Relaxed structures from a DFT study of an O vacancy near the interface of amorphous SiO2 on amorphous InGaZnO4

They can include metastable forms and reference structures, such as a clean host or a free molecule. Learned potentials proposed many of the starting structures, and made any amorphous part.

A reaction's end (Ga20H2In20O149Si35Zn20), relaxed in r2SCAN:
246
Lattice="11 0 0 0 11 0 0 0 26.3236" pbc="T T T"
O 6.869 4.505 0.046
O 4.733 10.245 0.027
Si 9.276 10.021 0.096
O 7.582 9.916 0.158
O 9.716 0.507 0.364
O 6.682 1.849 0.397
O 4.606 3.722 0.517
O 1.507 7.453 0.515
Zn 8.806 2.102 0.622
Zn 0.401 5.764 0.608
Ga 6.253 0.112 0.722
O 2.163 2.477 0.744
O 2.087 10.403 0.815
In 5.353 5.767 0.89
O 9.491 6.04 0.96
O 6.554 7.465 1.151
O 9.951 9.023 1.212
In 8.548 7.558 1.889
Ga 0.9 8.689 1.91
Zn 2.979 3.858 1.985
In 1.897 0.975 2.209
O 9.032 3.203 2.182
O 1.039 4.71 2.199
O 6.046 10.751 2.489
O 4.292 5.372 2.666
Zn 4.627 9.338 2.721
O 2.715 8.427 2.829
Ga 10.675 3.583 2.87
O 10.965 7.442 3.086
O 0.732 10.215 3.144
O 5.991 2.825 3.16
O 0.43 1.981 3.314
O 3.51 10.903 3.328
O 3.125 2.516 3.45
Zn 7.849 2.475 3.489
Zn 3.663 6.961 3.745
O 8.142 8.529 3.678
Ga 5.558 4.499 3.778
O 7.018 5.619 3.91
Zn 0.798 5.88 3.919
Zn 7.401 10.277 3.874
In 5.027 1.187 4.01
O 8.552 0.813 4.243
Ga 2.248 9.809 4.15
O 5.13 8.187 4.278
O 10.357 4.5 4.508
In 10.64 0.592 4.668
In 9.957 8.16 4.772
O 2.42 6.113 4.938
Zn 6.829 7.39 4.895
Ga 2.558 2.199 5.186
O 6.153 10.869 5.281
O 1.748 0.548 5.399
O 4.771 4.573 5.444
In 8.401 4.932 5.383
O 7.293 3.141 5.569
O 2.663 8.997 5.712
O 10.572 9.817 5.759
O 4.261 1.879 5.917
O 8.597 6.949 5.854
Zn 5.025 9.299 5.983
O 0.197 6.99 6.094
O 10.114 1.847 6.32
O 1.869 3.551 6.288
Zn 10.87 3.642 6.346
Ga 3.167 4.975 6.293
In 7.932 1.235 6.367
Ga 1.896 7.517 6.518
Ga 5.646 3.508 6.733
O 6.226 7.942 6.954
O 9.453 4.769 7.29
In 2.006 10.482 7.258
O 3.029 6.388 7.447
Ga 10.011 6.619 7.502
O 8.188 10.501 7.476
O 6.142 1.829 7.61
O 6.605 4.916 7.644
Zn 10.055 9.807 7.634
O 4.251 10.144 7.585
Ga 4.51 0.966 7.666
O 4.012 3.898 7.895
Ga 7.526 8.834 7.896
O 2.746 1.264 8.201
O 1.57 8.615 8.172
O 9.221 8.112 8.288
Zn 10.36 1.652 8.359
Ga 2.391 3.035 8.44
Zn 5.681 6.609 8.371
O 8.495 2.234 8.458
O 0.32 10.986 8.47
Ga 7.974 4.045 8.6
O 0.555 3.249 8.753
O 0.379 6.152 8.767
Ga 6.825 1.488 9.408
In 2.293 6.973 9.403
O 4.361 7.642 9.486
O 6.859 9.113 9.608
O 5.037 0.729 9.692
Ga 10.789 4.683 9.668
Zn 4.833 4.107 9.833
In 4.774 9.623 9.757
O 6.625 3.323 9.917
O 8.954 4.922 9.927
Zn 0.932 9.674 9.994
O 3.121 3.053 10.239
O 6.314 6.144 10.414
O 3.502 5.569 10.575
O 2.852 10.141 10.749
O 7.68 0.729 10.851
In 8.379 9.673 10.895
O 10.331 10.365 10.888
In 3.156 1.149 10.98
O 1.396 8.03 11.087
Ga 7.955 5.887 11.215
O 0.544 5.01 11.329
Ga 4.801 6.753 11.303
O 9.785 2.549 11.426
Zn 2.368 4.29 11.526
O 8.998 7.336 11.675
In 7.75 2.695 11.797
Ga 10.592 0.932 11.857
O 1.29 1.631 11.977
O 4.793 8.534 12.014
O 5.723 2.554 12.343
In 0.157 6.961 12.369
Zn 10.564 3.893 12.614
O 7.645 4.679 12.578
In 2.72 8.971 12.724
O 7.61 9.521 12.823
O 3.621 1.15 13.061
O 4.607 5.754 13.057
O 2.223 6.902 13.383
O 9.951 0.103 13.456
Si 5.129 1.576 13.529
O 2.486 4.202 13.456
Ga 5.794 9.231 13.497
O 5.954 0.173 13.639
Zn 8.545 7.948 13.559
Zn 7.933 0.251 13.73
O 10.271 5.559 13.665
O 10.431 8.444 13.757
O 1.396 10.2 13.769
In 5.998 4.258 13.898
Si 3.156 5.658 13.877
In 1.913 2.075 13.993
O 8.224 2.152 14
O 10.865 2.748 14.139
Si 10.868 9.944 14.199
O 6.681 7.799 14.395
O 4.127 9.229 14.477
O 5.128 2.568 14.779
Si 9.468 2.616 14.963
Si 9.783 5.509 15.206
O 8.687 6.708 15.435
O 9.078 4.093 15.515
O 6.385 5.351 15.534
O 3.479 5.677 15.461
Si 7.032 6.782 15.627
O 10.442 10.137 15.778
O 2.047 2.021 15.982
Si 4.103 9.708 16.042
O 9.72 1.652 16.226
O 0.056 5.702 16.166
O 5.434 10.602 16.257
O 2.779 10.529 16.417
O 7.945 10.806 16.491
Si 9.538 0.121 16.696
O 4.462 3.76 17.039
Si 3.658 5.135 16.982
O 6.678 7.459 17.049
Si 2.486 0.981 17.101
O 4.238 8.483 17.072
Si 6.544 0.204 17.245
O 6.349 1.804 17.408
O 2.163 4.933 17.586
Si 0.663 5.525 17.639
O 3.821 1.402 17.928
Si 4.975 2.527 17.914
O 4.492 6.138 17.946
Si 5.277 7.537 17.867
O 1.355 0.814 18.241
O 0.699 7.015 18.281
O 9.889 10.998 18.261
O 10.725 4.572 18.559
O 6.47 10.553 18.728
Si 0.043 0.728 19.145
O 5.719 8.111 19.326
O 5.25 3.047 19.429
O 10.532 2.179 19.628
O 2.674 8.226 19.603
Si 1.307 7.364 19.722
Si 5.89 9.628 19.911
Si 10.656 3.749 19.966
O 4.393 10.027 20.417
O 2.894 3.63 20.514
O 1.686 6.011 20.504
O 0.305 10.88 20.479
O 0.256 8.245 20.584
Si 4.506 3.724 20.676
O 9.293 4.192 20.782
O 4.897 5.298 20.802
Si 3.377 8.876 20.918
Si 1.61 4.483 21.046
O 6.794 9.762 21.236
Si 0.634 9.607 21.39
O 4.086 7.697 21.783
O 2.205 9.561 21.795
O 4.939 2.959 22.033
Si 4.894 6.327 22.044
H 2.24 1.479 22.218
Si 8.86 3.93 22.316
O 6.439 6.699 22.342
O 7.543 3.014 22.449
H 1.552 1.587 22.477
O 1.755 4.657 22.665
O 8.795 7.96 22.848
O 10.803 9.677 22.752
Si 6.768 10.325 22.775
O 6.106 0.802 22.882
Si 6.124 2.406 22.972
O 10.171 3.317 23.042
O 8.554 5.336 23.139
O 8.341 10.545 23.145
Si 7.763 6.787 23.229
O 4.235 5.519 23.31
Si 9.396 9.365 23.434
O 6.07 9.287 23.777
Si 2.778 5.017 23.859
O 5.822 2.895 24.493
Si 10.535 3.351 24.632
O 2.244 6.32 24.69
O 2.875 3.66 24.761
O 7.44 6.854 24.826
O 0.684 2.252 24.9
O 9.655 9.283 25.02
O 2.979 0.889 25.136
O 2.783 9.051 25.066
O 10.879 4.84 25.22
O 9.075 3.109 25.333
Si 2.216 2.324 25.448
In 8.666 5.222 25.616
In 6.106 8.427 25.616
Si 2.684 7.531 25.678
Si 3.122 10.433 25.892
Si 5.935 3.181 26.082
O 4.242 7.217 26.131

A reaction's end (Ga20H2In20O149Si35Zn20), relaxed in r2SCAN:
246
Lattice="11 0 0 0 11 0 0 0 26.3236" pbc="T T T"
O 6.954 4.577 0.041
O 4.408 7.472 0.134
Si 9.339 10.135 0.11
O 4.789 10.385 0.056
O 7.65 10.034 0.19
O 9.792 0.605 0.444
O 6.738 1.951 0.447
O 4.67 3.862 0.505
Zn 0.56 5.791 0.511
O 1.573 7.557 0.591
Ga 6.298 0.212 0.74
Zn 8.85 2.187 0.67
O 2.251 2.569 0.678
O 2.147 10.511 0.806
In 5.511 5.853 0.984
O 9.676 6.037 0.978
O 6.857 7.439 1.113
O 10.042 9.092 1.165
Ga 0.919 8.782 1.934
Zn 3.045 3.942 1.955
In 8.794 7.566 1.959
In 1.935 1.08 2.176
O 9.056 3.291 2.225
O 1.107 4.777 2.181
O 6.074 10.807 2.498
O 4.346 5.446 2.687
Zn 4.61 9.422 2.687
Ga 10.718 3.674 2.859
O 2.71 8.511 2.861
O 10.929 7.531 3.11
O 0.75 10.307 3.139
O 6.019 2.878 3.16
O 0.47 2.065 3.301
O 3.53 10.983 3.325
O 3.165 2.591 3.424
Zn 7.878 2.53 3.512
Zn 3.681 7.036 3.743
O 8.194 8.569 3.695
Ga 5.578 4.538 3.804
O 7.043 5.655 3.92
Zn 0.818 5.96 3.89
Zn 7.425 10.305 3.86
In 5.071 1.233 4.006
O 8.574 0.848 4.231
O 5.16 8.256 4.236
Ga 2.261 9.913 4.165
O 10.391 4.583 4.499
In 10.663 0.656 4.642
In 9.967 8.23 4.85
O 2.433 6.178 4.925
Zn 6.851 7.432 4.867
Ga 2.592 2.253 5.155
O 6.188 10.912 5.283
O 1.778 0.606 5.384
In 8.422 4.966 5.393
O 4.787 4.621 5.46
O 7.31 3.172 5.569
O 2.662 9.049 5.707
O 10.609 9.899 5.792
O 4.291 1.929 5.909
O 8.607 6.982 5.884
Zn 5.05 9.335 5.957
O 0.211 7.032 6.117
O 10.129 1.905 6.29
O 1.893 3.594 6.257
Zn 10.902 3.694 6.318
Ga 3.17 5.018 6.275
In 7.943 1.251 6.356
Ga 1.914 7.564 6.514
Ga 5.643 3.521 6.737
O 6.222 7.948 6.926
In 2.008 10.518 7.246
O 9.476 4.787 7.291
O 3.033 6.418 7.437
Ga 10.018 6.643 7.519
O 8.172 10.514 7.477
O 6.16 1.844 7.61
O 4.263 10.157 7.559
Ga 4.537 0.974 7.657
O 6.616 4.918 7.655
Zn 10.047 9.867 7.671
O 4.027 3.936 7.904
Ga 7.528 8.831 7.875
O 2.777 1.288 8.19
O 1.592 8.644 8.181
Zn 10.394 1.695 8.316
Zn 5.663 6.608 8.347
O 9.233 8.148 8.293
O 8.516 2.22 8.441
O 0.347 0.036 8.458
Ga 2.429 3.058 8.452
Ga 7.976 4.022 8.595
O 0.591 3.274 8.733
O 0.367 6.174 8.791
Ga 6.856 1.448 9.405
In 2.293 6.971 9.398
O 4.365 7.621 9.483
O 6.844 9.06 9.588
O 5.063 0.702 9.673
Ga 10.782 4.679 9.653
In 4.768 9.603 9.723
Zn 4.874 4.122 9.844
O 6.65 3.281 9.921
O 8.947 4.907 9.916
Zn 0.951 9.645 9.967
O 3.167 3.039 10.245
O 6.248 6.049 10.425
O 3.457 5.565 10.575
O 2.857 10.112 10.719
O 10.312 10.306 10.791
O 7.699 0.671 10.855
In 3.162 1.119 10.944
In 8.375 9.572 10.887
O 1.393 8.003 11.09
Ga 7.907 5.823 11.207
O 0.537 4.955 11.317
Ga 4.759 6.718 11.32
O 9.773 2.526 11.381
Zn 2.369 4.254 11.523
O 8.945 7.279 11.636
Ga 10.565 0.887 11.742
In 7.742 2.654 11.802
O 1.269 1.576 11.912
O 4.739 8.479 12.045
O 5.71 2.471 12.336
In 0.143 6.881 12.325
Zn 10.586 3.81 12.609
O 7.6 4.631 12.581
In 2.68 8.922 12.73
O 7.56 9.437 12.805
O 3.598 1.076 13.031
O 4.551 5.685 13.065
O 9.906 0.05 13.318
O 2.175 6.842 13.384
Si 5.099 1.503 13.524
O 2.432 4.136 13.45
Zn 8.498 7.862 13.534
Ga 5.737 9.169 13.527
O 5.917 0.096 13.643
Zn 7.894 0.199 13.616
O 10.245 5.477 13.631
O 10.397 8.382 13.622
O 1.342 10.172 13.747
In 5.939 4.188 13.881
Si 3.096 5.591 13.885
In 1.876 1.962 13.952
O 8.202 2.084 13.983
O 10.844 2.641 14.13
Si 10.793 9.883 14.075
O 6.614 7.715 14.374
O 4.052 9.176 14.523
O 5.092 2.498 14.77
Si 9.448 2.517 14.959
Si 9.756 5.439 15.172
O 8.634 6.626 15.363
O 9.099 4.005 15.518
O 6.35 5.257 15.523
O 3.406 5.611 15.473
Si 6.981 6.695 15.595
O 10.239 9.991 15.609
O 2.107 1.965 15.928
O 0.014 5.726 16.132
Si 4.013 9.659 16.091
O 9.666 1.501 16.196
O 5.299 10.619 16.267
O 2.681 10.456 16.518
O 7.808 10.749 16.503
Si 9.418 10.954 16.609
Si 3.562 5.075 16.998
O 6.635 7.372 17.017
Si 2.417 0.96 17.117
O 4.354 3.691 17.057
O 4.213 8.445 17.133
Si 6.423 0.165 17.271
O 6.243 1.76 17.483
O 2.062 4.905 17.606
Si 0.531 5.421 17.625
O 4.438 6.064 17.942
Si 5.255 7.446 17.867
O 3.705 1.383 18.029
Si 4.877 2.5 17.985
O 9.898 10.611 18.104
O 1.177 0.92 18.154
O 10.525 4.344 18.315
O 0.472 6.823 18.44
O 6.327 10.466 18.729
Si 10.862 0.564 18.988
O 9.95 1.878 19.276
O 5.752 7.971 19.327
O 5.202 3.098 19.467
Si 10.364 3.402 19.621
Si 0.993 7.074 19.94
O 2.532 7.602 19.937
Si 5.748 9.508 19.888
H 0.694 3.223 20.182
O 4.174 9.734 20.226
O 0.297 10.842 20.355
O 2.949 3.919 20.534
Si 4.549 3.816 20.743
O 9.272 4.004 20.68
O 0.872 5.641 20.703
O 0.099 8.217 20.655
O 5.085 5.325 21.004
Si 3.283 8.608 20.975
Si 0.585 9.61 21.345
O 6.558 9.768 21.255
Si 1.777 4.532 21.476
O 2.142 9.444 21.753
O 4.171 7.687 21.972
O 4.877 2.973 22.09
H 1.086 3.458 22.147
Si 8.855 3.902 22.238
Si 5.117 6.397 22.21
O 6.639 6.916 22.283
O 7.492 3.059 22.433
O 2.442 5.401 22.672
O 10.819 9.891 22.719
O 8.998 8.022 22.846
Si 6.704 10.341 22.776
O 6.068 0.827 22.914
Si 6.099 2.431 22.995
O 10.1 3.267 23.045
O 8.657 5.373 22.951
O 8.299 10.566 23.021
Si 7.963 6.839 23.164
Si 9.434 9.492 23.399
O 4.742 5.667 23.658
O 6.099 9.328 23.86
Si 3.219 5.172 24.048
O 5.861 2.916 24.527
Si 10.581 3.416 24.594
O 3.02 3.666 24.629
O 0.774 2.355 24.83
O 7.637 6.885 24.766
O 9.673 9.478 24.989
O 3.026 0.94 25.075
O 10.958 4.936 25.09
O 2.611 6.257 25.09
O 2.895 9.091 25.131
Si 2.303 2.39 25.382
O 9.179 3.199 25.406
In 8.764 5.299 25.651
In 6.319 8.46 25.664
Si 2.866 7.644 25.896
Si 3.201 10.523 25.894
Si 5.998 3.27 26.096

A reaction's end (Ga20H2In20O149Si35Zn20), relaxed in HSE06:
246
Lattice="11 0 0 0 11 0 0 0 26.3236" pbc="T T T"
O 6.859 4.516 0.028
Si 9.268 10.021 0.076
O 7.577 9.915 0.156
O 9.703 0.506 0.325
O 6.674 1.856 0.396
O 4.609 3.73 0.503
O 1.512 7.47 0.517
Zn 8.807 2.107 0.587
Zn 0.38 5.787 0.607
Ga 6.244 0.115 0.708
O 2.164 2.476 0.737
O 2.126 10.426 0.818
In 5.337 5.766 0.874
O 9.468 6.062 0.953
O 6.554 7.449 1.108
O 9.943 9.032 1.194
In 8.527 7.592 1.845
Ga 0.91 8.688 1.923
Zn 2.967 3.853 1.987
In 1.901 0.978 2.207
O 9.036 3.185 2.168
O 1.017 4.707 2.191
O 6.027 10.749 2.471
O 4.297 5.371 2.658
O 2.714 8.436 2.843
Zn 4.609 9.351 2.75
Ga 10.668 3.573 2.864
O 10.976 7.45 3.088
O 0.738 10.222 3.123
O 5.973 2.813 3.188
O 0.416 1.967 3.297
O 3.1 2.51 3.449
O 3.497 10.911 3.355
Zn 7.837 2.476 3.467
O 8.136 8.531 3.642
Ga 5.538 4.489 3.787
Zn 3.651 6.96 3.752
O 6.999 5.592 3.921
Zn 0.79 5.873 3.911
Zn 7.396 10.287 3.856
In 5.017 1.179 4.021
O 8.538 0.827 4.245
Ga 2.227 9.819 4.162
O 5.122 8.182 4.289
O 10.342 4.491 4.498
In 10.623 0.6 4.657
In 9.937 8.145 4.749
O 2.408 6.11 4.943
Zn 6.828 7.381 4.862
Ga 2.542 2.183 5.185
O 6.147 10.867 5.266
O 1.718 0.541 5.402
In 8.401 4.933 5.372
O 4.749 4.558 5.453
O 7.289 3.158 5.588
O 2.625 8.999 5.719
O 10.525 9.816 5.704
O 8.582 6.944 5.814
O 4.238 1.857 5.906
Zn 5.044 9.3 5.993
O 0.18 7.008 6.096
O 10.1 1.846 6.312
O 1.855 3.545 6.269
Zn 10.858 3.642 6.342
Ga 3.143 4.965 6.297
In 7.926 1.254 6.363
Ga 1.88 7.516 6.526
Ga 5.645 3.526 6.744
O 6.236 7.958 6.978
O 9.441 4.788 7.282
In 1.998 10.478 7.262
O 2.988 6.372 7.454
Ga 10.011 6.623 7.505
O 8.183 10.522 7.457
O 6.119 1.84 7.603
Zn 10.045 9.812 7.583
O 4.242 10.151 7.581
Ga 4.491 0.974 7.652
O 6.586 4.917 7.672
O 3.985 3.881 7.896
Ga 7.528 8.864 7.903
O 2.729 1.259 8.178
O 1.578 8.618 8.184
O 9.213 8.121 8.254
Zn 10.348 1.649 8.352
O 8.475 2.244 8.447
Zn 5.713 6.636 8.401
Ga 2.377 3.017 8.455
O 0.303 10.971 8.455
Ga 7.966 4.048 8.601
O 0.545 3.255 8.748
O 0.369 6.163 8.777
Ga 6.791 1.514 9.4
In 2.295 6.98 9.407
O 4.356 7.655 9.501
O 6.857 9.158 9.609
O 5.018 0.734 9.684
Ga 10.79 4.69 9.669
In 4.756 9.635 9.735
Zn 4.81 4.088 9.821
O 6.613 3.333 9.923
O 8.956 4.905 9.928
Zn 0.916 9.667 10.005
O 3.101 3.029 10.25
O 6.337 6.188 10.426
O 3.517 5.569 10.567
O 7.66 0.763 10.828
O 2.86 10.145 10.767
In 8.352 9.752 10.897
O 10.315 10.384 10.895
In 3.163 1.142 11.025
O 1.398 8.017 11.1
Ga 7.966 5.875 11.219
O 0.544 5 11.33
Ga 4.808 6.755 11.306
O 9.789 2.523 11.462
Zn 2.374 4.304 11.526
O 9.024 7.294 11.698
In 7.758 2.685 11.803
Ga 10.608 0.92 11.906
O 1.306 1.606 12.024
O 4.784 8.518 12.041
O 5.746 2.539 12.353
In 0.154 6.95 12.378
Zn 10.57 3.881 12.626
O 7.641 4.66 12.569
In 2.726 8.944 12.736
O 7.608 9.528 12.812
O 3.64 1.176 13.088
O 4.615 5.739 13.057
O 2.237 6.887 13.383
O 9.965 0.072 13.485
Si 5.157 1.578 13.545
O 2.502 4.199 13.457
Zn 8.551 7.951 13.542
Ga 5.799 9.226 13.506
O 5.965 0.169 13.662
O 10.29 5.541 13.68
Zn 7.943 0.234 13.791
O 10.434 8.421 13.775
O 1.405 10.145 13.787
In 6.015 4.262 13.897
Si 3.171 5.65 13.882
In 1.938 2.103 14.017
O 8.256 2.136 14.01
O 10.886 2.737 14.154
Si 10.881 9.911 14.224
O 6.718 7.819 14.418
O 4.145 9.23 14.493
O 5.172 2.58 14.782
Si 9.491 2.602 14.975
Si 9.8 5.494 15.217
O 8.708 6.689 15.447
O 9.102 4.077 15.529
O 6.398 5.365 15.516
O 3.491 5.664 15.464
Si 7.062 6.782 15.634
O 10.445 10.111 15.8
O 2.064 1.987 15.994
Si 4.125 9.699 16.057
O 9.745 1.634 16.233
O 0.072 5.692 16.173
O 5.447 10.604 16.277
O 2.8 10.507 16.447
O 7.956 10.817 16.503
Si 9.552 0.11 16.71
O 4.459 3.751 17.048
Si 3.671 5.135 16.986
Si 2.499 0.959 17.12
O 6.712 7.442 17.062
O 4.275 8.468 17.072
Si 6.554 0.207 17.262
O 6.35 1.803 17.433
O 2.178 4.954 17.594
Si 0.673 5.528 17.645
O 3.826 1.396 17.944
Si 4.974 2.524 17.928
O 4.521 6.129 17.94
Si 5.309 7.524 17.868
O 1.367 0.788 18.256
O 0.69 7.018 18.284
O 9.9 10.993 18.273
O 10.743 4.569 18.561
O 6.488 10.548 18.737
Si 0.054 0.722 19.154
O 5.741 8.104 19.325
O 5.239 3.05 19.438
O 10.557 2.178 19.622
O 2.667 8.22 19.599
Si 1.299 7.367 19.722
Si 5.9 9.62 19.909
Si 10.663 3.745 19.963
O 4.4 10.011 20.403
O 2.893 3.641 20.541
O 1.669 6.015 20.504
O 0.302 10.885 20.496
O 0.255 8.254 20.579
Si 4.505 3.724 20.688
O 9.291 4.176 20.764
O 4.905 5.293 20.809
Si 3.379 8.87 20.905
Si 1.605 4.493 21.056
O 6.797 9.761 21.233
Si 0.64 9.607 21.392
O 4.083 7.693 21.771
O 2.213 9.561 21.783
O 4.947 2.953 22.035
Si 4.891 6.328 22.042
H 2.278 1.449 22.232
Si 8.858 3.932 22.298
O 6.429 6.708 22.345
O 7.548 3.013 22.444
H 1.581 1.555 22.471
O 1.741 4.68 22.671
O 8.796 7.961 22.825
O 10.819 9.661 22.758
Si 6.785 10.328 22.765
O 6.124 0.801 22.874
Si 6.134 2.403 22.968
O 10.17 3.333 23.03
O 8.549 5.342 23.1
O 8.359 10.545 23.118
Si 7.767 6.788 23.206
O 4.221 5.528 23.304
Si 9.401 9.358 23.418
O 6.097 9.294 23.774
Si 2.768 5.034 23.86
O 5.831 2.885 24.487
Si 10.528 3.384 24.618
O 2.244 6.337 24.693
O 2.862 3.679 24.762
O 7.455 6.855 24.803
O 0.673 2.288 24.901
O 9.635 9.274 25.006
O 2.96 0.905 25.117
O 2.776 9.066 25.065
O 10.856 4.871 25.207
O 9.072 3.141 25.319
Si 2.206 2.339 25.443
In 8.655 5.239 25.614
In 6.109 8.425 25.595
Si 2.683 7.55 25.677
Si 3.128 10.454 25.875
Si 5.935 3.186 26.072
O 4.239 7.228 26.125
O 4.741 10.268 26.301

A reaction's end (Ga20H2In20O149Si35Zn20), relaxed in HSE06:
246
Lattice="11 0 0 0 11 0 0 0 26.3236" pbc="T T T"
O 6.944 4.582 0.043
O 4.791 10.41 0.001
O 4.403 7.475 0.109
Si 9.325 10.127 0.088
O 7.639 10.025 0.189
O 9.774 0.599 0.387
O 6.726 1.952 0.443
O 4.67 3.865 0.494
Zn 0.538 5.816 0.511
Zn 8.847 2.185 0.632
O 1.576 7.574 0.593
Ga 6.283 0.21 0.723
O 2.247 2.565 0.673
O 2.181 10.534 0.808
In 5.489 5.852 0.966
O 9.653 6.062 0.973
O 6.85 7.422 1.074
O 10.032 9.103 1.156
In 8.772 7.596 1.926
Ga 0.917 8.778 1.947
Zn 3.033 3.934 1.955
In 1.939 1.079 2.177
O 9.062 3.268 2.206
O 1.085 4.774 2.174
O 6.052 10.803 2.48
O 4.351 5.445 2.68
Zn 4.595 9.428 2.721
Ga 10.712 3.66 2.852
O 2.705 8.515 2.875
O 10.926 7.535 3.107
O 0.752 10.31 3.122
O 6 2.867 3.186
O 0.457 2.048 3.285
O 3.14 2.581 3.42
O 3.518 10.986 3.355
Zn 7.867 2.534 3.49
O 8.186 8.574 3.664
Ga 5.56 4.53 3.811
Zn 3.667 7.032 3.751
Zn 7.421 10.319 3.839
O 7.027 5.63 3.928
Zn 0.806 5.952 3.883
In 5.06 1.224 4.013
O 8.563 0.862 4.23
Ga 2.239 9.917 4.174
O 5.151 8.248 4.252
O 10.375 4.571 4.488
In 10.647 0.661 4.632
Zn 6.85 7.421 4.84
In 9.947 8.214 4.829
O 2.417 6.175 4.931
Ga 2.576 2.238 5.153
O 6.184 10.913 5.268
O 1.748 0.599 5.386
In 8.422 4.968 5.382
O 4.765 4.61 5.466
O 7.306 3.188 5.584
O 2.619 9.051 5.716
O 10.567 9.895 5.739
O 8.59 6.978 5.843
O 4.271 1.913 5.894
Zn 5.074 9.336 5.968
O 0.191 7.048 6.119
O 1.877 3.589 6.232
In 7.935 1.269 6.349
O 10.114 1.901 6.285
Zn 10.888 3.689 6.313
Ga 3.146 5.007 6.279
Ga 1.895 7.561 6.524
Ga 5.64 3.537 6.743
O 6.232 7.964 6.956
In 1.994 10.514 7.249
O 9.463 4.805 7.282
O 2.99 6.401 7.445
Ga 10.018 6.645 7.521
O 8.168 10.532 7.455
Ga 4.514 0.985 7.638
O 6.136 1.854 7.599
Zn 10.038 9.867 7.62
O 4.254 10.166 7.55
O 6.595 4.916 7.681
O 3.997 3.915 7.903
Ga 7.53 8.862 7.885
O 2.756 1.282 8.158
O 1.598 8.646 8.194
Zn 10.376 1.69 8.314
O 9.225 8.153 8.259
O 0.326 0.019 8.445
O 8.493 2.232 8.431
Zn 5.702 6.634 8.386
Ga 2.411 3.036 8.465
Ga 7.965 4.026 8.597
O 0.578 3.278 8.727
O 0.36 6.183 8.8
Ga 6.817 1.476 9.393
In 2.295 6.976 9.403
O 4.359 7.637 9.499
O 6.842 9.109 9.591
O 5.037 0.711 9.661
Ga 10.784 4.685 9.653
In 4.747 9.62 9.69
Zn 4.844 4.098 9.828
O 6.632 3.294 9.927
O 8.949 4.886 9.918
Zn 0.936 9.639 9.982
O 3.138 3.012 10.254
O 6.278 6.104 10.432
O 3.481 5.559 10.564
O 2.865 10.116 10.731
O 7.675 0.704 10.825
O 10.3 10.323 10.814
In 8.345 9.659 10.894
In 3.167 1.111 10.995
O 1.397 7.987 11.103
Ga 7.923 5.812 11.212
O 0.536 4.948 11.318
Ga 4.771 6.721 11.32
O 9.776 2.493 11.422
Zn 2.374 4.269 11.521
O 8.973 7.242 11.659
Ga 10.587 0.874 11.807
In 7.749 2.636 11.807
O 1.288 1.556 11.968
O 4.73 8.459 12.079
O 5.733 2.455 12.349
In 0.134 6.873 12.332
Zn 10.586 3.801 12.619
O 7.598 4.607 12.568
In 2.687 8.886 12.745
O 7.56 9.45 12.8
O 3.617 1.102 13.063
O 4.563 5.67 13.065
O 9.923 0.018 13.362
O 2.191 6.823 13.385
Si 5.126 1.505 13.544
O 2.454 4.133 13.451
Zn 8.503 7.866 13.519
Ga 5.742 9.164 13.539
O 10.26 5.461 13.645
O 5.927 0.093 13.671
Zn 7.906 0.18 13.706
O 10.399 8.355 13.651
O 1.355 10.108 13.762
In 5.96 4.192 13.88
Si 3.117 5.584 13.89
In 1.909 2.008 13.984
O 8.235 2.071 13.998
O 10.868 2.635 14.145
Si 10.81 9.847 14.109
O 6.655 7.737 14.399
O 4.074 9.174 14.543
O 5.133 2.512 14.775
Si 9.476 2.506 14.974
Si 9.775 5.427 15.184
O 8.656 6.607 15.38
O 9.128 3.991 15.535
O 6.364 5.27 15.508
O 3.422 5.598 15.476
Si 7.013 6.695 15.606
O 10.259 9.966 15.643
O 2.112 1.931 15.952
O 0.036 5.723 16.133
Si 4.041 9.651 16.107
O 9.699 1.483 16.203
O 5.32 10.618 16.289
O 2.709 10.437 16.546
O 7.826 10.764 16.506
Si 9.44 10.945 16.627
Si 3.579 5.076 17.004
O 6.669 7.354 17.033
Si 2.433 0.935 17.142
O 4.356 3.685 17.072
O 4.253 8.435 17.138
Si 6.443 0.168 17.286
O 6.25 1.759 17.505
O 2.08 4.926 17.611
Si 0.549 5.434 17.627
O 4.465 6.061 17.94
Si 5.288 7.437 17.874
O 3.716 1.377 18.045
Si 4.881 2.496 17.999
O 9.904 10.608 18.125
O 1.201 0.877 18.184
O 10.544 4.358 18.314
O 0.48 6.839 18.431
O 6.362 10.46 18.736
Si 10.871 0.558 19.004
O 9.975 1.886 19.258
O 5.779 7.97 19.33
O 5.199 3.097 19.477
Si 10.379 3.408 19.61
Si 1.006 7.09 19.927
O 2.537 7.628 19.918
Si 5.773 9.505 19.889
H 0.707 3.231 20.175
O 4.2 9.733 20.222
O 0.272 10.853 20.388
O 2.946 3.893 20.561
O 9.276 3.994 20.661
O 0.897 5.654 20.679
O 0.114 8.225 20.651
Si 4.546 3.803 20.757
O 5.068 5.316 21.013
Si 3.292 8.62 20.961
O 6.577 9.774 21.253
Si 0.594 9.612 21.352
Si 1.77 4.537 21.473
O 2.156 9.466 21.733
O 4.16 7.684 21.959
O 4.892 2.958 22.093
H 1.047 3.477 22.133
Si 8.856 3.903 22.216
Si 5.099 6.395 22.208
O 6.619 6.909 22.281
O 7.502 3.054 22.422
O 2.42 5.404 22.674
O 10.842 9.854 22.741
O 8.985 8.019 22.819
Si 6.732 10.345 22.769
O 6.095 0.826 22.922
O 8.651 5.378 22.9
Si 6.117 2.428 22.994
O 10.1 3.284 23.035
O 8.328 10.566 22.998
Si 7.957 6.831 23.138
Si 9.438 9.474 23.387
O 4.717 5.677 23.655
O 6.137 9.33 23.852
Si 3.197 5.187 24.048
O 5.878 2.921 24.521
Si 10.568 3.446 24.583
O 3.004 3.685 24.638
O 7.643 6.869 24.74
O 0.758 2.39 24.834
O 9.643 9.442 24.979
O 2.999 0.954 25.054
O 10.928 4.963 25.084
O 2.592 6.28 25.08
O 2.882 9.108 25.126
Si 2.288 2.403 25.379
O 9.166 3.228 25.389
In 6.326 8.451 25.641
In 8.748 5.311 25.659
Si 2.859 7.663 25.887
Si 3.2 10.543 25.876
Si 5.997 3.273 26.09
